Relaxed crystal structures

Bi4Si3S12 (I-43d), relaxed in r2SCAN:
{"group": "I-43d", "cell": {"a": 12.459}, "sites": [["Bi", "16c", 0.0837, 0.0837, 0.0837], ["Si", "12a", 0.375, 0, 0.25], ["S", "48e", 0.0902, 0.1274, 0.2967]]}

BiS3Cl3 (P-3), relaxed in r2SCAN:
{"group": "P-3", "cell": {"a": 7.052, "c": 10.361}, "sites": [["Bi", "2d", "1/3", "2/3", 0.0014], ["Cl", "6g", 0.3689, 0.0177, 0.1488], ["S", "6g", 0.2976, 0.0873, 0.5424]]}

LaBiOS2 (P21/m), relaxed in r2SCAN:
{"group": "P2_1/m", "cell": {"a": 4.082, "b": 4.043, "c": 14.159, "beta": 89.06}, "sites": [["La", "2e", 0.2455, 0.25, 0.0878], ["Bi", "2e", 0.2792, 0.25, 0.6334], ["S", "2e", 0.2813, 0.25, 0.3895], ["S", "2e", 0.2614, 0.25, 0.8097], ["O", "2e", 0.7502, 0.25, 0.0002]]}

YBiOS2 (P4/nmm), relaxed in r2SCAN:
{"group": "P4/nmm", "origin": 2, "cell": {"a": 3.914, "c": 14.078}, "sites": [["Y", "2c", 0.25, 0.25, 0.0787], ["Bi", "2c", 0.25, 0.25, 0.6382], ["O", "2a", 0.75, 0.25, 0], ["S", "2c", 0.25, 0.25, 0.3928], ["S", "2c", 0.25, 0.25, 0.8167]]}
